Relaxed structures from a DFT study of gaseous Ca(allyl); name: (allyl)calcium

They can include metastable forms and fragments. An ion may have rearranged or come apart. Learned potentials proposed many of the starting structures.

The neutral form of Ca(allyl) (3 C, 1 Ca and 5 H atoms, doublet), relaxed in ωB97X-D3(BJ):
9
pbc="F F F"
Ca -0.334 -1.478 1.454
C -0.339 0.948 0.744
C 0.474 0.305 -0.187
C 0.13 -0.815 -0.941
H -1.423 0.909 0.615
H 0.032 1.804 1.293
H 1.535 0.56 -0.159
H 0.845 -1.252 -1.627
H -0.92 -0.982 -1.191

The cation of Ca(allyl) (3 C, 1 Ca and 5 H atoms, charge +1, singlet), relaxed in ωB97X-D3(BJ):
9
pbc="F F F"
Ca -0.346 -1.42 1.369
C -0.327 0.911 0.775
C 0.489 0.312 -0.188
C 0.136 -0.833 -0.908
H -1.412 0.871 0.617
H 0.019 1.78 1.32
H 1.539 0.606 -0.203
H 0.827 -1.262 -1.621
H -0.924 -0.965 -1.161

The anion of Ca(allyl) (3 C, 1 Ca and 5 H atoms, charge -1, singlet), relaxed in ωB97X-D3(BJ):
9
pbc="F F F"
Ca -0.273 -1.566 1.501
C -1.215 0.085 -0.342
C 0.036 0.583 0.01
C 1.263 -0.067 -0.061
H -1.298 -0.739 -1.05
H -2.106 0.685 -0.203
H 0.025 1.502 0.602
H 2.166 0.422 0.285
H 1.402 -0.905 -0.742
